Relaxed point defects in ScVO4 (I41/a)

Each is one defect in a periodic cell, named by the atoms that it adds and removes. Nearby atoms may have rearranged, and its site needn't be the most stable one. Unless it was free, the lattice is the bulk crystal's, which may come from another functional.

Ti in place of one O atom (O63Sc16TiV16), loosely relaxed in r2SCAN:
96
Lattice="-9.7023 0 0 0 -9.7023 0 -4.8512 -4.8512 10.6206" pbc="T T T"
O -8.688 -0.219 0.204
O -8.488 -5.048 0.348
O -0.981 -6.781 0.407
O -3.593 -5.172 0.369
O -1.235 -2.015 0.417
O -3.649 -0.38 0.422
O -5.824 -6.778 0.463
O -6.064 -1.965 0.575
V -7.621 -1.351 1.063
Sc -4.662 -8.378 1.194
V -2.365 -6.101 1.197
V -7.218 -5.986 1.169
Sc -9.565 -8.391 1.255
Sc -9.81 -3.676 1.325
Sc -4.861 -3.631 1.265
V -2.434 -1.197 1.351
O -6.535 -4.727 2.145
O -3.255 -2.542 2.128
O -1.325 -9.8 2.244
O -3.086 -7.363 2.152
O -8.041 -7.102 2.188
O -1.629 -4.909 2.206
O -8.371 -2.459 2.195
O -8.238 -9.695 2.684
O -4.02 -9.695 2.932
O -5.591 -7.503 3.043
O -4.17 -4.894 3.01
O -10.397 -7.466 3.092
O -5.632 -2.424 3.062
O -8.924 -4.647 3.322
O -10.662 -2.647 3.265
Ti -9.625 -10.797 3.624
V -4.77 -10.903 3.938
V -4.883 -6.174 3.949
Sc -2.663 -3.708 3.853
Sc -2.338 -8.518 3.968
Sc -7.26 -8.404 4.023
V -9.705 -6.156 3.995
Sc -7.046 -3.646 3.955
O -8.403 -11.834 4.734
O -6.05 -10.056 4.727
O -3.459 -11.664 4.785
O -10.797 -10.01 4.799
O -3.544 -6.847 4.813
O -6.155 -5.33 4.793
O -10.918 -5.116 4.833
V -9.721 -3.506 4.805
O -8.4 -6.866 4.896
O -8.349 -9.314 5.645
O -3.509 -9.252 5.668
O -10.947 -7.58 5.702
O -6.048 -7.641 5.707
O -3.64 -4.414 5.725
O -5.964 -2.793 5.725
O -8.424 -4.418 5.915
O -10.903 -2.781 5.996
Sc -12.026 -10.817 6.547
V -9.664 -8.489 6.509
Sc -7.168 -10.879 6.578
V -4.769 -8.427 6.563
Sc -7.319 -6.03 6.636
Sc -12.151 -6.012 6.65
V -4.765 -3.57 6.744
V -9.632 -3.644 7.108
O -5.551 -9.688 7.42
O -3.878 -11.946 7.479
O -10.415 -9.728 7.457
O -8.952 -7.239 7.45
O -4.075 -7.15 7.503
O -5.796 -4.803 7.528
O -8.667 -11.925 7.601
O -10.657 -5.013 7.669
O -6.279 -11.977 8.342
O -13.076 -4.738 8.308
O -12.859 -9.63 8.378
O -7.955 -9.641 8.357
O -6.548 -7.13 8.4
O -8.281 -4.773 8.399
O -11.058 -12.195 8.48
O -11.376 -7.24 8.49
V -7.223 -13.242 9.125
Sc -4.752 -10.81 9.235
Sc -4.928 -5.938 9.223
V -12.078 -13.352 9.297
Sc -9.566 -10.826 9.258
V -7.276 -8.401 9.318
Sc -9.769 -6.056 9.336
V -12.142 -8.458 9.405
O -6.092 -14.045 10.119
O -5.943 -9.216 10.117
O -8.639 -7.656 10.12
O -8.363 -12.417 10.183
O -13.185 -12.326 10.179
O -10.818 -9.28 10.171
O -13.33 -7.42 10.294
O -10.944 -14.152 10.371

Ti in place of one O atom (O63Sc16TiV16, charge +2, atomic moments summing to 1.8 μB), loosely relaxed in r2SCAN:
96
Lattice="-9.7023 0 0 0 -9.7023 0 -4.8512 -4.8512 10.6206" pbc="T T T"
O -8.6 -0.412 0.335
O -1.021 -6.871 0.376
O -5.871 -6.756 0.437
O -8.533 -5.229 0.412
O -3.634 -5.143 0.376
O -1.215 -2.07 0.407
O -3.567 -0.318 0.422
O -6.033 -1.905 0.499
Sc -9.555 -8.462 1.226
Sc -4.651 -8.321 1.203
V -2.353 -6.054 1.155
V -7.217 -6.009 1.234
Sc -4.89 -3.554 1.212
Sc -9.726 -3.689 1.274
V -2.396 -1.214 1.307
V -7.422 -1.203 1.37
O -6.51 -4.732 2.149
O -8.2 -2.568 2.131
O -3.23 -2.478 2.143
O -1.322 -9.849 2.247
O -3.091 -7.272 2.152
O -8.029 -7.164 2.236
O -1.591 -4.914 2.19
O -8.272 -9.697 2.806
O -4.05 -9.619 2.949
O -5.584 -7.429 3.034
O -4.171 -4.786 3.023
O -5.675 -2.283 2.995
O -10.393 -7.524 3.074
O -8.89 -4.682 3.329
O -10.586 -2.641 3.278
Ti -9.691 -10.718 3.683
V -4.784 -10.83 3.944
V -9.704 -6.188 3.938
V -4.867 -6.1 3.923
Sc -2.656 -3.665 3.865
Sc -7.031 -3.602 3.884
Sc -2.39 -8.463 3.984
Sc -7.254 -8.34 4.057
O -8.459 -2.144 4.689
O -3.515 -11.658 4.783
O -10.892 -10.015 4.816
O -6.07 -10.023 4.761
O -3.563 -6.801 4.8
O -6.147 -5.314 4.79
O -10.887 -5.123 4.808
V -9.692 -3.559 4.791
O -8.428 -6.838 4.917
O -8.428 -9.318 5.619
O -3.554 -9.252 5.659
O -10.954 -7.561 5.679
O -3.612 -4.398 5.724
O -6.013 -2.794 5.686
O -6.099 -7.643 5.755
O -8.422 -4.381 5.956
O -10.917 -2.823 5.951
V -9.676 -8.434 6.523
Sc -12.059 -10.845 6.581
Sc -7.209 -10.844 6.585
V -4.811 -8.46 6.577
Sc -12.13 -6.01 6.672
Sc -7.289 -6.022 6.653
V -4.818 -3.595 6.669
V -9.628 -3.584 7.128
O -5.572 -9.737 7.446
O -3.946 -12.037 7.487
O -10.451 -9.655 7.459
O -8.938 -7.196 7.453
O -4.053 -7.199 7.472
O -5.702 -4.854 7.503
O -8.77 -11.812 7.551
O -10.627 -4.951 7.703
O -6.366 -12.047 8.346
O -12.856 -9.76 8.345
O -7.987 -9.599 8.349
O -11.127 -12.127 8.432
O -11.372 -7.2 8.412
O -6.51 -7.164 8.418
O -12.993 -4.841 8.385
O -8.217 -4.702 8.424
Sc -4.772 -10.871 9.234
Sc -4.839 -6.042 9.249
V -12.042 -13.359 9.267
V -7.188 -13.264 9.261
Sc -9.614 -10.765 9.257
V -12.154 -8.464 9.266
V -7.264 -8.413 9.337
Sc -9.788 -6.047 9.353
O -5.989 -14.121 10.141
O -13.456 -7.709 10.1
O -8.601 -7.612 10.139
O -13.226 -12.473 10.157
O -8.385 -12.378 10.189
O -6 -9.316 10.156
O -10.868 -9.225 10.158
O -10.879 -14.081 10.349

Ti in place of one O atom (O63Sc16TiV16, charge +4, atomic moments summing to 1.9 μB), loosely relaxed in r2SCAN:
96
Lattice="-9.7023 0 0 0 -9.7023 0 -4.8512 -4.8512 10.6206" pbc="T T T"
O -3.678 -0.349 0.336
O -5.971 -6.878 0.407
O -1.185 -6.723 0.407
O -8.39 -5.36 0.404
O -3.629 -5.25 0.443
O -5.678 -2.03 0.47
O -0.917 -2.051 0.599
V -7.295 -1.521 0.597
O -8.661 -10 0.693
V -2.482 -1.29 1.138
Sc -4.733 -8.418 1.247
Sc -9.748 -8.211 1.241
Sc -9.604 -3.942 1.25
V -7.184 -6.14 1.379
V -2.424 -6.01 1.39
Sc -4.755 -3.68 1.379
O -8.147 -2.505 1.958
O -1.544 -9.762 2.069
O -8.029 -7.446 2.2
O -3.204 -7.345 2.206
O -6.384 -4.838 2.203
O -1.59 -4.724 2.213
O -3.149 -2.413 2.202
Ti -9.586 -1.223 2.17
O -4.223 -9.673 2.955
O -5.679 -7.403 3.035
O -10.52 -7.274 3.092
O -8.826 -4.891 3.075
O -3.968 -4.794 3.077
O -5.649 -2.458 3.068
O -8.899 -9.704 3.334
O -10.378 -2.422 3.337
V -4.859 -6.079 3.878
V -4.876 -10.912 3.979
Sc -2.511 -8.45 4
V -9.711 -6.046 4.021
Sc -7.196 -3.656 3.981
Sc -2.378 -3.584 4.013
Sc -7.356 -8.418 4.098
V -9.705 -10.927 4.72
O -6.208 -10.092 4.741
O -3.532 -11.657 4.82
O -3.63 -6.807 4.829
O -6.077 -5.297 4.812
O -8.191 -11.793 4.936
O -11.165 -9.968 4.933
O -8.497 -6.896 4.942
O -10.913 -5.165 4.895
O -3.727 -9.24 5.669
O -5.96 -2.832 5.707
O -10.77 -12.327 5.808
O -8.648 -9.458 5.82
O -6.178 -7.7 5.767
O -10.99 -7.597 5.76
O -8.39 -4.45 5.751
O -3.478 -4.361 5.764
Sc -7.178 -10.944 6.634
Sc -12.203 -10.838 6.614
V -4.877 -8.428 6.646
Sc -12.108 -5.985 6.639
Sc -7.225 -6.036 6.619
V -4.763 -3.619 6.643
V -9.767 -8.395 6.682
V -9.59 -3.634 6.69
O -3.991 -12.039 7.522
O -5.645 -9.739 7.493
O -8.824 -7.236 7.545
O -3.997 -7.179 7.482
O -5.594 -4.903 7.475
O -8.817 -12.057 7.561
O -10.596 -9.624 7.619
O -10.475 -4.816 7.587
O -8.044 -4.867 8.327
O -6.409 -12.076 8.377
O -12.949 -9.707 8.357
O -8.043 -9.727 8.444
O -6.398 -7.194 8.374
O -11.202 -7.149 8.357
O -11.283 -12.082 8.474
O -12.899 -4.889 8.452
V -11.906 -8.55 9.106
V -7.254 -13.315 9.236
Sc -4.806 -10.91 9.205
V -7.156 -8.495 9.246
Sc -9.575 -6.04 9.24
Sc -4.846 -6.022 9.17
V -12.108 -13.314 9.333
Sc -9.637 -10.914 9.279
O -6.026 -14.134 10.124
O -13.429 -12.555 10.131
O -10.748 -9.25 10.145
O -5.841 -9.231 10.088
O -13.088 -7.565 10.093
O -8.517 -12.531 10.152
O -8.224 -7.579 10.277
O -11.062 -14.287 10.408

Ti in place of one O atom (O63Sc16TiV16, charge +1, atomic moments summing to 1 μB), loosely relaxed in r2SCAN:
96
Lattice="-9.7023 0 0 0 -9.7023 0 -4.8512 -4.8512 10.6206" pbc="T T T"
O -1.039 -6.911 0.344
O -8.616 -0.415 0.333
O -5.911 -6.762 0.441
O -8.465 -5.217 0.402
O -3.581 -5.131 0.386
O -1.178 -2.111 0.366
O -3.616 -0.319 0.448
O -6.024 -1.934 0.498
Sc -4.665 -8.32 1.218
V -2.325 -6.069 1.166
Sc -4.831 -3.537 1.226
V -2.383 -1.241 1.248
Sc -9.606 -8.491 1.258
V -7.191 -5.974 1.291
Sc -9.659 -3.662 1.289
V -7.381 -1.138 1.336
O -3.111 -7.264 2.15
O -6.433 -4.676 2.13
O -8.176 -2.482 2.141
O -1.344 -9.921 2.21
O -1.443 -5.009 2.188
O -3.164 -2.481 2.157
O -8.139 -7.068 2.288
O -8.287 -9.649 2.799
O -4.087 -9.571 2.981
O -5.646 -7.364 2.999
O -4.096 -4.76 3.029
O -5.644 -2.216 2.994
O -10.437 -7.643 3.073
O -8.748 -4.618 3.264
O -10.516 -2.698 3.29
Ti -9.63 -10.751 3.727
V -9.64 -6.171 3.681
V -4.873 -6.06 3.899
Sc -2.627 -3.62 3.945
Sc -7.059 -3.518 3.87
V -4.803 -10.773 3.991
Sc -2.39 -8.461 3.995
Sc -7.322 -8.269 4.083
O -8.451 -11.801 4.747
O -3.533 -11.648 4.799
O -10.916 -10.049 4.786
O -6.12 -9.986 4.775
O -3.614 -6.811 4.794
O -6.138 -5.269 4.765
O -10.903 -5.153 4.752
V -9.678 -3.716 4.769
O -8.482 -6.815 4.923
O -8.461 -9.296 5.62
O -3.602 -9.275 5.649
O -3.629 -4.402 5.742
O -6.016 -2.764 5.681
O -11.049 -7.619 5.755
O -6.13 -7.619 5.76
O -10.968 -2.837 5.928
O -8.43 -4.358 5.986
V -9.699 -8.405 6.53
Sc -12.041 -10.853 6.554
Sc -7.257 -10.848 6.561
V -4.843 -8.459 6.567
Sc -12.125 -6.01 6.648
Sc -7.343 -6.025 6.625
V -4.842 -3.59 6.67
V -9.712 -3.548 7.118
O -5.582 -9.743 7.442
O -3.936 -12.055 7.498
O -10.435 -9.676 7.453
O -8.955 -7.19 7.488
O -4.054 -7.212 7.459
O -5.703 -4.866 7.489
O -8.771 -11.817 7.565
O -10.612 -4.974 7.706
O -6.36 -12.073 8.338
O -11.112 -12.166 8.447
O -12.84 -9.77 8.354
O -7.982 -9.597 8.369
O -11.377 -7.211 8.426
O -6.506 -7.191 8.402
O -12.984 -4.87 8.402
O -8.198 -4.732 8.442
Sc -4.765 -10.888 9.219
Sc -9.603 -10.773 9.249
Sc -4.846 -6.069 9.237
V -12.071 -13.369 9.285
V -7.205 -13.272 9.263
V -12.128 -8.485 9.281
V -7.232 -8.426 9.354
Sc -9.777 -6.051 9.356
O -6.025 -14.165 10.146
O -5.954 -9.336 10.148
O -10.806 -9.22 10.146
O -13.432 -7.71 10.107
O -13.258 -12.492 10.162
O -8.416 -12.39 10.186
O -8.552 -7.586 10.166
O -10.935 -14.106 10.401

Ti in place of one O atom (O63Sc16TiV16, charge +3, atomic moments summing to 0.9 μB), loosely relaxed in r2SCAN:
96
Lattice="-9.7023 0 0 0 -9.7023 0 -4.8512 -4.8512 10.6206" pbc="T T T"
O -8.611 -0.46 0.346
O -1.025 -6.861 0.366
O -5.881 -6.738 0.437
O -8.542 -5.246 0.409
O -3.656 -5.13 0.379
O -1.236 -2.077 0.393
O -3.546 -0.314 0.426
O -6.079 -1.799 0.607
V -2.375 -6.052 1.139
Sc -9.589 -8.408 1.195
Sc -4.646 -8.313 1.192
V -7.22 -6.003 1.248
Sc -9.795 -3.744 1.223
Sc -4.898 -3.549 1.241
V -2.386 -1.208 1.323
V -7.522 -1.233 1.398
O -3.082 -7.275 2.145
O -8.257 -2.581 2.056
O -3.236 -2.472 2.145
O -1.253 -9.848 2.233
O -8.028 -7.177 2.238
O -1.61 -4.92 2.185
O -6.519 -4.718 2.164
O -8.067 -9.77 2.773
O -4.039 -9.629 2.945
O -5.568 -7.423 3.029
O -4.17 -4.78 3.028
O -5.698 -2.292 3.034
O -10.373 -7.527 3.071
O -8.886 -4.685 3.3
O -10.59 -2.627 3.26
Ti -9.701 -10.722 3.686
V -9.685 -6.181 3.927
V -4.843 -6.108 3.924
Sc -2.645 -3.667 3.876
V -4.775 -10.834 3.955
Sc -2.387 -8.463 3.988
Sc -6.998 -3.652 3.959
Sc -7.215 -8.33 4.08
O -8.429 -2.146 4.636
O -3.508 -11.667 4.79
O -10.895 -10.034 4.808
O -6.034 -10.013 4.795
O -3.541 -6.808 4.797
O -6.118 -5.335 4.813
O -10.866 -5.142 4.797
V -9.677 -3.549 4.762
O -8.423 -6.825 4.908
O -8.436 -9.319 5.584
O -3.537 -9.259 5.659
O -10.949 -7.579 5.68
O -3.595 -4.408 5.73
O -5.997 -2.798 5.704
O -6.094 -7.644 5.763
O -8.39 -4.366 5.935
O -10.895 -2.825 5.932
V -9.667 -8.434 6.522
Sc -12.048 -10.858 6.585
Sc -7.199 -10.84 6.583
V -4.804 -8.479 6.571
Sc -12.118 -6.017 6.678
Sc -7.285 -6.015 6.658
V -4.801 -3.606 6.676
V -9.606 -3.577 7.108
O -8.938 -7.186 7.443
O -3.932 -12.053 7.5
O -8.764 -11.803 7.544
O -5.567 -9.742 7.456
O -10.452 -9.645 7.465
O -4.047 -7.219 7.471
O -5.695 -4.862 7.508
O -10.623 -4.934 7.686
O -6.365 -12.046 8.343
O -12.851 -9.772 8.34
O -7.998 -9.582 8.339
O -11.127 -12.105 8.414
O -11.362 -7.177 8.436
O -6.531 -7.163 8.419
O -12.988 -4.862 8.396
O -8.213 -4.696 8.417
V -12.033 -13.351 9.237
Sc -4.767 -10.877 9.219
Sc -9.625 -10.752 9.249
V -12.16 -8.464 9.247
Sc -4.86 -6.061 9.21
V -7.183 -13.26 9.26
V -7.301 -8.398 9.343
Sc -9.781 -6.011 9.33
O -5.974 -14.117 10.133
O -6.029 -9.324 10.146
O -13.456 -7.712 10.094
O -8.651 -7.601 10.138
O -13.228 -12.507 10.156
O -8.38 -12.365 10.188
O -10.887 -9.18 10.182
O -10.866 -14.055 10.321
